Relaxed structures from a DFT study of S on C's site at the C core of the basal 30° Shockley partial in SiC (P63mc)

They can include metastable forms and reference structures, such as a clean host or a free molecule. Learned potentials proposed many of the starting structures, and made any amorphous part.

The defect in the dipole's cell (C447SSi448), relaxed in r2SCAN:
896
Lattice="19.1785 -20.1684 -0.681 18.2296 20.1684 0.7312 0 0 12.3107" pbc="T T T"
Si 11.881 0.234 0.027
Si 20.824 -2.201 0.134
C 15.429 -0.337 0.067
C 17.26 -17.957 0.194
Si 20.817 -17.33 0.196
C 20.875 -15.439 0.249
C 20.901 -5.354 0.242
Si 19.11 -4.732 0.229
C 19.06 -2.836 0.16
C 24.434 -2.801 0.185
Si 15.511 -2.232 0.182
Si 26.209 -2.137 0.197
C 15.546 -15.435 0.287
Si 19.103 -14.808 0.261
C 19.135 -12.913 0.292
C 24.493 -12.922 0.313
Si 15.581 -12.291 0.326
Si 20.918 -12.288 0.292
C 15.592 -10.408 0.325
C 20.929 -10.397 0.303
Si 17.368 -9.775 0.302
Si 22.71 -9.761 0.323
C 17.366 -7.884 0.284
C 22.706 -7.861 0.317
Si 15.587 -7.269 0.298
Si 20.919 -7.245 0.284
C 15.575 -5.386 0.269
Si 13.793 -4.778 0.304
Si 24.474 -4.696 0.278
C 13.772 -2.888 0.253
C 13.802 -12.906 0.366
Si 26.279 -12.3 0.354
C 10.255 -10.393 0.43
C 26.284 -10.4 0.382
Si 12.036 -9.779 0.377
Si 28.067 -9.766 0.449
C 12.034 -7.901 0.357
Si 10.251 -7.295 0.417
Si 26.283 -7.211 0.392
C 10.249 -5.432 0.419
C 26.281 -5.3 0.359
Si 10.263 -2.33 0.355
C 28.066 -7.856 0.477
Si 8.482 -4.783 0.505
Si 29.894 -4.699 0.544
C 31.672 -5.351 0.598
C 8.488 -2.902 0.552
C 29.938 -2.803 0.605
Si 8.654 0.205 0.647
C 3.207 -2.845 0.668
Si 4.984 -2.22 0.655
Si 31.751 -2.192 0.691
C 5.029 -0.325 0.744
C 31.876 -0.298 0.838
Si 3.295 0.313 0.775
Si 35.412 0.321 0.841
Si 30.14 0.344 0.912
C 3.403 2.206 0.873
Si 6.984 2.789 0.917
C 8.788 2.12 0.955
C 30.199 2.241 1.027
Si 33.732 2.845 0.963
C 7.07 4.691 0.99
Si 5.281 5.344 0.962
Si 12.663 2.885 1.113
Si 28.479 2.972 1.143
Si 10.684 5.308 1.099
Si 32.012 5.374 1.071
C 10.688 7.213 1.12
C 12.51 4.721 1.233
C 28.489 4.827 1.164
Si 26.709 5.421 1.242
C 26.707 7.297 1.233
Si 12.473 7.858 1.202
Si 28.486 7.904 1.175
C 12.464 9.754 1.215
Si 24.927 10.401 1.23
C 24.928 12.281 1.227
Si 12.472 12.924 1.249
C 25.001 2.252 1.316
C 23.184 4.753 1.323
Si 16.087 5.354 1.323
Si 21.409 5.375 1.343
C 16.054 7.247 1.282
C 21.385 7.266 1.31
Si 17.833 7.879 1.304
Si 23.156 7.899 1.286
C 17.818 9.766 1.293
C 23.149 9.777 1.268
Si 14.25 10.393 1.262
Si 19.599 10.402 1.294
C 14.252 12.291 1.283
C 19.603 12.293 1.303
Si 17.828 12.917 1.311
Si 23.159 12.911 1.273
C 17.85 14.805 1.343
C 23.17 14.791 1.305
Si 16.079 15.439 1.341
Si 21.407 15.432 1.341
Si 25.077 0.353 1.438
C 14.379 2.191 1.396
C 19.713 2.215 1.428
Si 17.93 2.836 1.425
Si 23.228 2.866 1.372
C 17.87 4.726 1.357
C 16.126 17.333 1.403
Si 17.916 17.964 1.421
C 23.348 -0.298 1.527
Si 19.814 0.318 1.536
C 17.99 19.859 1.501
C 12.764 -0.386 1.633
C 18.064 -0.322 1.577
Si 14.502 0.273 1.572
C 19.919 -17.958 1.722
Si 18.157 -17.329 1.741
C 16.399 -2.848 1.733
C 21.735 -2.823 1.695
Si 18.155 -2.214 1.687
Si 23.505 -2.182 1.689
C 18.207 -15.439 1.795
Si 16.439 -14.806 1.826
Si 21.778 -14.811 1.798
C 21.811 -12.913 1.829
Si 18.246 -12.29 1.836
C 18.258 -10.403 1.841
Si 20.036 -9.768 1.839
C 14.701 -7.891 1.847
C 20.031 -7.872 1.825
Si 18.248 -7.255 1.817
C 18.229 -5.367 1.78
C 23.584 -5.335 1.819
Si 16.443 -4.745 1.793
Si 21.784 -4.719 1.775
C 27.207 -2.722 1.816
Si 12.859 -2.293 1.775
C 16.466 -12.914 1.856
Si 12.921 -12.276 1.916
Si 23.597 -12.291 1.851
C 12.927 -10.4 1.909
C 23.606 -10.394 1.869
Si 14.703 -9.777 1.868
Si 25.389 -9.757 1.913
C 25.387 -7.847 1.92
Si 12.921 -7.28 1.883
Si 23.596 -7.23 1.861
C 12.914 -5.405 1.863
Si 11.134 -4.793 1.931
Si 27.191 -4.654 1.904
C 11.119 -2.92 1.912
Si 9.364 -9.772 1.979
C 9.363 -7.897 1.968
Si 7.59 -7.272 2.026
Si 28.964 -7.223 2.034
C 7.595 -5.4 2.05
C 28.975 -5.319 2.051
Si 5.835 -4.748 2.11
Si 7.638 -2.245 2.126
Si 29.051 -2.16 2.145
Si 32.58 -4.722 2.161
C 5.857 -2.86 2.166
C 32.628 -2.826 2.23
Si 2.344 -2.208 2.222
C 7.699 -0.355 2.197
Si 34.427 -2.201 2.269
C 2.408 -0.312 2.302
Si 0.657 0.318 2.321
Si 5.963 0.286 2.276
Si 27.636 0.55 2.348
C 34.513 -0.307 2.369
Si 32.757 0.329 2.404
C 6.089 2.183 2.441
Si 4.316 2.825 2.43
C 29.273 -0.295 2.456
C 32.839 2.218 2.497
C 4.378 4.72 2.487
Si 9.482 2.815 2.55
Si 31.088 2.861 2.568
C 9.766 4.669 2.61
C 31.121 4.749 2.616
Si 7.958 5.338 2.555
C 7.997 7.235 2.583
C 27.62 2.369 2.706
Si 29.368 5.419 2.696
C 29.374 7.295 2.705
Si 9.787 7.853 2.651
C 9.785 9.754 2.679
Si 11.568 10.394 2.745
Si 25.853 2.919 2.825
C 25.828 4.791 2.799
Si 13.412 5.337 2.801
Si 24.056 5.399 2.845
C 13.375 7.23 2.76
C 24.043 7.283 2.822
Si 15.159 7.87 2.81
Si 20.497 7.887 2.847
Si 25.818 7.906 2.779
C 15.144 9.759 2.807
C 20.486 9.772 2.832
C 25.815 9.778 2.762
Si 16.927 10.397 2.83
Si 22.264 10.406 2.812
C 11.568 12.299 2.772
C 16.931 12.291 2.845
C 22.267 12.292 2.816
Si 15.153 12.917 2.832
Si 20.496 12.917 2.843
S 11.604 2.143 2.868
C 22.361 2.23 2.93
Si 15.257 2.828 2.946
C 15.196 4.713 2.867
C 20.53 4.737 2.893
Si 18.752 5.363 2.889
C 18.723 7.256 2.85
C 15.176 14.807 2.864
C 20.515 14.802 2.875
Si 18.748 15.437 2.892
C 18.789 17.33 2.95
C 26.057 -0.248 2.991
Si 22.452 0.335 3.046
C 17.043 2.205 2.974
Si 20.584 2.848 2.952
C 15.401 -0.33 3.142
C 20.706 -0.312 3.092
Si 17.154 0.305 3.096
C 19.056 -2.836 3.239
Si 20.82 -2.201 3.213
Si 11.845 -0.045 3.21
C 17.261 -17.957 3.271
Si 20.823 -17.333 3.274
C 20.877 -15.441 3.328
Si 19.104 -14.809 3.339
C 15.566 -5.38 3.347
C 20.899 -5.354 3.321
Si 19.107 -4.731 3.308
C 13.743 -2.874 3.338
C 24.451 -2.788 3.261
Si 15.49 -2.231 3.262
Si 26.238 -2.118 3.281
C 10.193 -0.514 3.311
C 15.547 -15.435 3.364
C 13.803 -12.905 3.443
C 19.135 -12.914 3.369
C 24.492 -12.921 3.392
Si 15.581 -12.289 3.403
Si 20.918 -12.289 3.37
Si 26.279 -12.301 3.44
C 15.591 -10.405 3.402
C 20.929 -10.398 3.38
Si 17.367 -9.773 3.38
Si 22.71 -9.762 3.401
C 12.033 -7.893 3.435
C 17.363 -7.881 3.361
C 22.705 -7.862 3.395
Si 15.582 -7.265 3.376
Si 20.918 -7.245 3.362
C 26.283 -5.3 3.434
Si 13.782 -4.766 3.386
Si 24.48 -4.69 3.355
C 10.256 -10.39 3.508
C 26.284 -10.4 3.462
Si 12.035 -9.773 3.454
Si 28.067 -9.767 3.528
Si 10.254 -7.276 3.492
Si 26.284 -7.211 3.468
C 10.252 -5.406 3.495
Si 10.222 -2.302 3.485
C 28.066 -7.856 3.554
Si 8.477 -4.779 3.586
Si 29.893 -4.7 3.627
C 8.468 -2.913 3.638
C 31.671 -5.352 3.676
C 3.217 -2.842 3.745
C 29.934 -2.805 3.695
Si 5.001 -2.219 3.73
Si 31.746 -2.188 3.776
C 5.067 -0.324 3.811
Si 8.645 0.22 3.78
Si 3.318 0.31 3.848
C 31.856 -0.294 3.935
Si 35.415 0.321 3.918
Si 30.1 0.352 4.007
C 3.411 2.204 3.951
Si 6.993 2.791 4.029
Si 33.733 2.845 4.04
Si 5.282 5.345 4.044
C 8.787 2.13 4.079
C 30.202 2.239 4.111
C 7.069 4.694 4.073
Si 32.014 5.374 4.148
Si 28.473 2.928 4.23
C 28.484 4.803 4.246
Si 10.685 5.297 4.208
C 10.689 7.207 4.197
C 12.512 4.703 4.343
Si 26.712 5.417 4.32
C 26.708 7.295 4.311
Si 12.472 7.856 4.283
Si 28.486 7.908 4.252
C 12.463 9.753 4.293
C 23.15 9.778 4.346
Si 14.249 10.392 4.34
Si 24.928 10.404 4.308
C 24.93 12.285 4.305
Si 12.471 12.924 4.326
C 25 2.261 4.39
Si 23.229 2.867 4.446
C 17.869 4.725 4.436
C 23.184 4.754 4.399
Si 16.086 5.352 4.408
Si 21.409 5.375 4.419
C 16.053 7.246 4.361
C 21.385 7.266 4.387
Si 17.832 7.879 4.382
Si 23.156 7.9 4.363
C 17.818 9.766 4.371
Si 19.599 10.402 4.372
C 14.252 12.29 4.361
C 19.603 12.293 4.381
Si 17.828 12.917 4.389
Si 23.161 12.914 4.351
C 17.851 14.805 4.421
C 23.175 14.795 4.381
Si 16.08 15.439 4.419
Si 21.411 15.434 4.418
Si 25.116 0.37 4.498
C 14.391 2.184 4.514
C 19.711 2.215 4.505
Si 17.927 2.835 4.505
C 16.128 17.333 4.48
Si 17.918 17.964 4.499
C 23.367 -0.289 4.586
Si 19.806 0.318 4.613
C 17.993 19.859 4.579
C 18.053 -0.322 4.653
Si 14.505 0.269 4.681
Si 12.671 2.87 4.651
C 19.922 -17.96 4.8
Si 18.158 -17.33 4.818
C 16.389 -2.846 4.809
C 21.738 -2.821 4.769
Si 18.148 -2.214 4.763
Si 23.509 -2.175 4.761
C 12.787 -0.39 4.775
C 18.208 -15.44 4.872
Si 16.44 -14.806 4.903
Si 21.779 -14.812 4.877
C 16.466 -12.914 4.934
C 21.811 -12.913 4.907
Si 18.246 -12.29 4.913
Si 23.598 -12.291 4.93
C 18.257 -10.403 4.918
C 23.607 -10.394 4.947
Si 14.702 -9.774 4.945
Si 20.035 -9.768 4.916
C 14.699 -7.889 4.925
C 20.03 -7.872 4.902
Si 18.246 -7.254 4.894
Si 23.597 -7.23 4.937
C 12.91 -5.399 4.946
C 18.226 -5.366 4.858
C 23.584 -5.335 4.893
Si 16.438 -4.743 4.871
Si 21.786 -4.717 4.851
C 27.198 -2.732 4.897
Si 12.844 -2.283 4.899
Si 12.922 -12.274 4.992
C 12.927 -10.398 4.985
Si 25.389 -9.757 4.992
C 9.366 -7.889 5.044
C 25.388 -7.847 4.997
Si 12.919 -7.274 4.962
Si 11.13 -4.778 5.027
Si 27.188 -4.658 4.982
C 11.106 -2.917 5.033
Si 9.366 -9.766 5.056
Si 7.591 -7.269 5.106
Si 28.964 -7.225 5.112
C 7.596 -5.399 5.133
C 28.973 -5.323 5.13
Si 5.838 -4.745 5.19
Si 32.582 -4.723 5.238
Si 7.639 -2.236 5.215
Si 29.021 -2.148 5.224
C 5.859 -2.858 5.25
C 32.633 -2.829 5.305
Si 2.35 -2.208 5.298
Si 34.43 -2.201 5.345
C 7.697 -0.347 5.311
C 2.423 -0.312 5.376
C 34.521 -0.307 5.443
Si 0.665 0.317 5.398
Si 5.973 0.288 5.369
C 29.16 -0.264 5.517
Si 32.769 0.33 5.473
C 6.086 2.185 5.532
Si 4.319 2.825 5.513
C 32.843 2.22 5.574
Si 31.092 2.863 5.642
C 4.378 4.719 5.567
Si 7.987 5.311 5.638
Si 9.772 2.727 5.698
C 9.787 4.647 5.702
C 31.123 4.751 5.692
C 8.003 7.223 5.66
Si 9.787 7.849 5.731
C 27.591 2.372 5.779
Si 29.369 5.421 5.764
C 13.377 7.241 5.842
C 29.375 7.296 5.779
C 9.786 9.754 5.756
C 25.816 9.781 5.838
Si 11.567 10.394 5.823
C 11.568 12.299 5.85
Si 25.839 2.93 5.9
C 25.822 4.798 5.878
Si 13.409 5.354 5.903
Si 24.053 5.403 5.923
C 18.724 7.256 5.927
C 24.042 7.286 5.899
Si 15.161 7.873 5.89
Si 20.498 7.888 5.924
Si 25.819 7.907 5.855
C 15.145 9.762 5.885
C 20.487 9.772 5.909
Si 16.928 10.398 5.908
Si 22.265 10.406 5.89
C 16.931 12.292 5.922
C 22.268 12.294 5.893
Si 15.153 12.916 5.91
Si 20.497 12.918 5.92
C 15.177 14.806 5.941
C 25.949 -0.286 6.046
C 11.63 2.147 5.984
C 22.365 2.23 6.006
Si 20.587 2.847 6.029
C 15.198 4.714 5.951
C 20.533 4.736 5.97
Si 18.753 5.363 5.967
C 20.517 14.804 5.952
Si 18.75 15.438 5.969
C 18.793 17.331 6.027
Si 22.464 0.335 6.113
Si 27.59 0.555 6.142
C 17.056 2.203 6.061
Si 15.274 2.821 6.058
C 15.408 -0.337 6.235
C 20.715 -0.312 6.164
Si 17.156 0.303 6.182
C 17.261 -17.958 6.348
C 19.058 -2.836 6.312
C 24.434 -2.801 6.34
Si 15.491 -2.231 6.346
Si 20.823 -2.201 6.287
Si 11.792 0.23 6.294
Si 20.824 -17.334 6.352
C 15.546 -15.436 6.442
C 20.878 -15.442 6.405
Si 19.105 -14.809 6.416
C 19.136 -12.914 6.447
Si 20.919 -12.289 6.447
C 17.363 -7.881 6.439
Si 20.918 -7.245 6.439
C 15.565 -5.38 6.426
C 20.9 -5.354 6.397
Si 19.108 -4.731 6.383
Si 24.474 -4.696 6.433
C 13.746 -2.877 6.431
Si 26.21 -2.137 6.352
C 13.802 -12.905 6.52
C 24.494 -12.922 6.469
Si 15.581 -12.289 6.48
C 15.591 -10.405 6.479
C 20.93 -10.398 6.458
C 26.285 -10.403 6.539
Si 12.035 -9.773 6.532
Si 17.367 -9.773 6.457
Si 22.71 -9.761 6.479
C 12.032 -7.893 6.513
C 22.706 -7.861 6.472
Si 15.582 -7.264 6.454
Si 26.284 -7.211 6.547
C 26.281 -5.3 6.514
Si 13.781 -4.765 6.469
C 10.256 -10.391 6.584
Si 28.067 -9.767 6.605
C 28.066 -7.856 6.632
Si 10.254 -7.275 6.573
C 10.253 -5.405 6.585
Si 10.239 -2.258 6.622
Si 8.482 -4.771 6.667
Si 29.894 -4.699 6.699
C 8.481 -2.901 6.727
C 10.241 -0.469 6.713
C 31.671 -5.351 6.753
C 3.218 -2.842 6.824
C 29.938 -2.802 6.76
Si 5.002 -2.219 6.811
Si 31.751 -2.192 6.847
C 5.075 -0.324 6.901
Si 8.652 0.246 6.887
Si 3.323 0.31 6.93
C 31.876 -0.298 6.994
Si 35.413 0.321 6.995
C 3.412 2.203 7.031
Si 30.14 0.344 7.067
Si 7.029 2.796 7.098
Si 33.733 2.845 7.118
Si 5.289 5.343 7.121
C 8.809 2.142 7.157
C 30.199 2.241 7.182
C 7.073 4.695 7.152
Si 32.013 5.374 7.226
Si 7.104 7.862 7.196
Si 28.479 2.972 7.298
C 28.488 4.827 7.319
Si 10.694 5.295 7.279
C 10.69 7.211 7.277
Si 28.487 7.906 7.329
C 12.502 4.682 7.415
Si 26.71 5.422 7.397
C 16.056 7.249 7.439
C 26.707 7.298 7.388
Si 12.47 7.86 7.364
Si 23.156 7.9 7.441
C 12.463 9.757 7.371
C 17.819 9.767 7.449
C 23.15 9.778 7.423
Si 14.249 10.393 7.418
Si 19.599 10.402 7.449
Si 24.928 10.403 7.385
C 14.252 12.292 7.438
C 24.929 12.283 7.382
Si 12.472 12.924 7.404
Si 23.161 12.914 7.428
C 25.001 2.252 7.47
Si 12.531 2.773 7.535
Si 23.229 2.866 7.526
C 17.874 4.727 7.514
C 23.185 4.753 7.477
Si 16.089 5.355 7.486
Si 21.41 5.375 7.497
C 21.386 7.266 7.465
Si 17.834 7.88 7.46
C 19.603 12.294 7.458
Si 17.828 12.917 7.466
C 17.85 14.805 7.497
C 23.175 14.796 7.46
Si 16.08 15.439 7.496
Si 21.412 15.434 7.496
Si 25.077 0.353 7.592
C 14.359 2.184 7.582
C 19.719 2.215 7.583
Si 17.936 2.836 7.585
C 16.127 17.333 7.558
Si 17.918 17.964 7.575
C 18.07 -0.324 7.727
C 23.348 -0.298 7.68
Si 19.817 0.318 7.688
C 17.992 19.859 7.654
C 21.735 -2.824 7.848
Si 18.157 -2.215 7.839
Si 23.505 -2.182 7.843
Si 14.496 0.279 7.768
C 19.919 -17.959 7.876
Si 18.157 -17.329 7.895
C 18.207 -15.44 7.949
C 18.23 -5.368 7.934
Si 16.444 -4.745 7.947
Si 21.785 -4.719 7.929
C 16.402 -2.851 7.884
C 12.767 -0.368 7.862
Si 16.439 -14.806 7.98
Si 21.78 -14.812 7.954
C 16.466 -12.914 8.01
C 21.812 -12.914 7.984
Si 18.246 -12.29 7.99
Si 23.598 -12.291 8.006
C 18.258 -10.403 7.995
C 23.607 -10.395 8.024
Si 14.703 -9.776 8.023
Si 20.036 -9.768 7.993
C 14.7 -7.89 8.003
C 20.032 -7.873 7.979
Si 12.919 -7.277 8.041
Si 18.248 -7.255 7.971
Si 23.597 -7.23 8.016
C 12.91 -5.403 8.026
C 23.584 -5.335 7.974
C 27.207 -2.722 7.971
Si 12.847 -2.251 7.975
Si 12.921 -12.276 8.07
C 12.927 -10.4 8.062
Si 9.364 -9.772 8.131
Si 25.39 -9.759 8.068
C 9.362 -7.898 8.118
C 25.387 -7.848 8.075
Si 11.132 -4.781 8.117
Si 27.191 -4.654 8.059
Si 7.59 -7.272 8.182
Si 28.964 -7.223 8.189
C 7.595 -5.401 8.209
C 28.975 -5.318 8.207
C 11.11 -2.906 8.151
Si 5.837 -4.747 8.268
Si 32.58 -4.722 8.316
C 5.86 -2.857 8.332
Si 7.643 -2.244 8.295
Si 29.051 -2.16 8.3
C 32.628 -2.826 8.384
Si 2.345 -2.208 8.374
Si 34.427 -2.201 8.423
C 7.721 -0.351 8.417
C 2.412 -0.313 8.449
C 34.513 -0.307 8.522
Si 0.659 0.318 8.472
Si 5.978 0.289 8.461
Si 27.636 0.55 8.503
C 29.272 -0.294 8.611
Si 32.757 0.329 8.559
C 6.099 2.185 8.604
Si 4.325 2.824 8.588
C 4.38 4.719 8.644
C 32.839 2.218 8.652
Si 31.088 2.861 8.722
Si 7.991 5.311 8.713
C 8.004 7.224 8.739
Si 9.763 2.72 8.764
C 9.787 4.647 8.78
C 31.121 4.749 8.771
Si 9.788 7.851 8.806
C 9.785 9.756 8.834
C 27.62 2.369 8.861
Si 29.367 5.419 8.85
C 13.377 7.234 8.914
C 29.374 7.294 8.86
Si 25.818 7.906 8.934
C 25.815 9.778 8.916
Si 11.566 10.397 8.9
C 11.568 12.302 8.928
C 11.598 2.122 9.04
Si 25.853 2.919 8.98
C 15.199 4.715 9.022
C 20.534 4.737 9.048
C 25.827 4.791 8.954
Si 13.402 5.333 8.951
Si 18.755 5.364 9.044
Si 24.056 5.399 9
C 18.725 7.257 9.005
C 24.043 7.283 8.977
Si 15.158 7.871 8.965
Si 20.498 7.888 9.002
C 15.144 9.761 8.962
C 20.487 9.772 8.986
Si 16.928 10.398 8.985
Si 22.264 10.406 8.967
C 16.931 12.292 8.999
C 22.268 12.293 8.969
Si 15.153 12.917 8.987
Si 20.497 12.918 8.997
C 15.176 14.808 9.019
C 20.515 14.803 9.029
Si 18.748 15.437 9.046
C 26.056 -0.247 9.146
C 17.055 2.206 9.131
C 22.365 2.23 9.085
Si 15.257 2.822 9.103
Si 20.589 2.848 9.107
C 18.79 17.33 9.103
C 20.71 -0.313 9.246
Si 17.175 0.306 9.249
Si 22.454 0.335 9.2
C 15.444 -0.339 9.296
C 17.26 -17.957 9.425
Si 20.819 -17.332 9.427
C 19.06 -2.837 9.391
C 24.45 -2.788 9.416
Si 15.509 -2.231 9.416
Si 20.822 -2.201 9.366
Si 26.237 -2.118 9.436
Si 11.769 0.214 9.393
C 15.547 -15.435 9.519
C 20.876 -15.44 9.482
Si 19.103 -14.808 9.493
C 19.135 -12.913 9.524
C 24.494 -12.921 9.547
Si 20.918 -12.289 9.524
C 20.929 -10.398 9.535
Si 17.368 -9.775 9.535
C 17.366 -7.883 9.516
Si 15.586 -7.268 9.531
Si 20.918 -7.245 9.517
C 15.573 -5.385 9.502
C 20.9 -5.355 9.475
Si 13.792 -4.771 9.54
Si 19.109 -4.732 9.462
Si 24.48 -4.69 9.51
C 13.768 -2.882 9.492
C 13.803 -12.906 9.598
Si 15.581 -12.29 9.557
C 15.592 -10.408 9.556
C 26.285 -10.402 9.616
Si 12.035 -9.779 9.608
Si 22.71 -9.762 9.556
C 12.033 -7.901 9.59
C 22.706 -7.862 9.55
Si 10.251 -7.294 9.646
Si 26.284 -7.21 9.623
C 26.283 -5.3 9.59
C 10.255 -10.393 9.662
Si 28.067 -9.766 9.682
C 28.066 -7.855 9.709
C 10.247 -5.432 9.657
Si 8.478 -4.79 9.745
C 31.671 -5.351 9.831
Si 29.892 -4.7 9.782
C 8.473 -2.916 9.811
C 29.934 -2.804 9.85
Si 10.238 -2.33 9.751
C 3.209 -2.844 9.9
Si 4.988 -2.22 9.885
Si 31.746 -2.187 9.931
C 5.044 -0.324 9.969
Si 8.573 0.245 10.012
Si 3.303 0.312 10.001
C 31.856 -0.294 10.09
Si 35.414 0.321 10.071
C 3.405 2.205 10.103
Si 30.1 0.352 10.162
C 8.802 2.135 10.239
Si 7.018 2.8 10.174
Si 33.732 2.846 10.195
C 7.072 4.696 10.229
Si 5.287 5.345 10.197
C 10.211 -0.515 10.311
C 30.202 2.239 10.266
Si 10.696 5.299 10.342
Si 32.013 5.374 10.303
Si 7.104 7.863 10.271
Si 28.473 2.928 10.385
C 28.484 4.802 10.401
C 10.69 7.214 10.354
Si 12.471 7.862 10.431
Si 28.485 7.906 10.407
C 12.464 9.758 10.447
C 25.001 2.261 10.545
Si 12.541 2.783 10.534
C 12.505 4.686 10.475
Si 26.712 5.416 10.475
C 16.056 7.249 10.515
C 21.385 7.266 10.543
C 26.708 7.294 10.466
Si 17.834 7.88 10.537
Si 23.156 7.899 10.518
C 17.819 9.767 10.526
C 23.15 9.778 10.501
Si 14.249 10.394 10.494
Si 19.599 10.402 10.527
Si 24.927 10.402 10.463
C 14.252 12.292 10.516
C 19.603 12.294 10.535
C 24.928 12.282 10.46
Si 12.472 12.925 10.482
Si 17.828 12.917 10.543
Si 23.159 12.912 10.505
C 23.171 14.793 10.536
C 14.367 2.187 10.642
Si 23.23 2.867 10.602
C 17.874 4.727 10.59
C 23.184 4.754 10.555
Si 16.09 5.355 10.554
Si 21.409 5.375 10.575
C 17.85 14.805 10.575
Si 16.08 15.439 10.574
Si 21.408 15.433 10.573
C 16.127 17.333 10.634
C 23.367 -0.289 10.742
Si 25.116 0.37 10.653
C 19.719 2.215 10.66
Si 17.937 2.837 10.654
Si 17.917 17.964 10.652
C 17.992 19.859 10.73
C 18.07 -0.323 10.809
Si 14.544 0.282 10.805
Si 19.816 0.318 10.769
C 21.738 -2.821 10.925
Si 18.159 -2.214 10.918
Si 23.509 -2.174 10.917
C 12.85 -0.376 10.882
C 19.917 -17.958 10.954
Si 18.155 -17.329 10.973
C 18.206 -15.439 11.027
Si 21.776 -14.809 11.031
Si 18.249 -7.256 11.049
C 18.231 -5.368 11.013
C 23.585 -5.335 11.048
Si 16.447 -4.746 11.024
Si 21.786 -4.717 11.006
C 16.406 -2.851 10.963
Si 12.879 -2.277 11.027
Si 16.439 -14.806 11.058
C 16.466 -12.914 11.089
C 21.81 -12.912 11.062
Si 12.922 -12.277 11.147
Si 18.246 -12.291 11.068
Si 23.597 -12.291 11.083
C 12.928 -10.402 11.14
C 18.258 -10.403 11.073
C 23.606 -10.394 11.102
Si 14.706 -9.782 11.1
Si 20.036 -9.769 11.071
Si 25.389 -9.757 11.145
C 14.708 -7.9 11.08
C 20.032 -7.873 11.057
Si 12.929 -7.295 11.116
Si 23.597 -7.23 11.092
C 12.931 -5.431 11.098
Si 27.188 -4.658 11.137
C 27.198 -2.732 11.052
Si 9.364 -9.775 11.21
C 9.361 -7.901 11.198
C 25.388 -7.846 11.152
Si 11.155 -4.845 11.176
C 11.171 -3.015 11.182
Si 7.588 -7.276 11.261
Si 28.964 -7.224 11.267
C 7.59 -5.403 11.288
C 28.972 -5.322 11.285
Si 5.828 -4.753 11.345
Si 32.582 -4.723 11.393
C 5.839 -2.867 11.407
Si 7.604 -2.25 11.367
Si 29.021 -2.148 11.379
C 32.633 -2.829 11.46
Si 2.341 -2.208 11.453
Si 34.43 -2.201 11.5
C 7.606 -0.356 11.48
C 2.407 -0.312 11.529
Si 5.912 0.293 11.535
C 34.521 -0.307 11.598
Si 0.655 0.318 11.551
Si 32.769 0.33 11.628
C 29.16 -0.264 11.673
C 6.071 2.188 11.671
C 32.843 2.22 11.73
Si 4.306 2.831 11.661
C 4.374 4.723 11.719
Si 9.775 2.739 11.818
Si 31.092 2.863 11.797
C 9.79 4.652 11.85
C 31.123 4.75 11.848
Si 7.987 5.314 11.785
C 8.004 7.225 11.817
C 27.591 2.372 11.934
Si 29.369 5.421 11.92
C 29.375 7.295 11.934
Si 9.787 7.853 11.88
C 9.785 9.756 11.911
C 25.822 4.798 12.034
Si 13.411 5.357 12.002
C 13.379 7.244 11.986
Si 15.161 7.875 12.04
Si 25.817 7.905 12.011
C 15.145 9.763 12.04
C 25.814 9.777 11.994
Si 11.568 10.395 11.977
Si 22.264 10.405 12.045
C 11.568 12.3 12.006
C 22.267 12.292 12.048
C 10.242 -0.518 12.073
C 11.639 2.149 12.077
Si 25.839 2.929 12.055
C 15.199 4.717 12.095
C 20.533 4.736 12.126
Si 18.754 5.363 12.121
Si 24.053 5.402 12.078
C 18.723 7.257 12.083
C 24.041 7.284 12.055
Si 20.497 7.887 12.08
C 20.487 9.772 12.064
Si 16.929 10.398 12.063
C 16.932 12.292 12.077
Si 15.153 12.917 12.065
Si 20.496 12.917 12.075
C 15.177 14.807 12.097
C 20.514 14.802 12.107
Si 18.747 15.437 12.124
C 25.949 -0.286 12.202
C 17.06 2.204 12.204
C 22.366 2.23 12.163
Si 15.279 2.824 12.154
Si 20.588 2.848 12.185
C 18.787 17.33 12.182
C 20.717 -0.312 12.323
Si 17.17 0.304 12.331
Si 22.465 0.335 12.271
Si 27.59 0.554 12.298
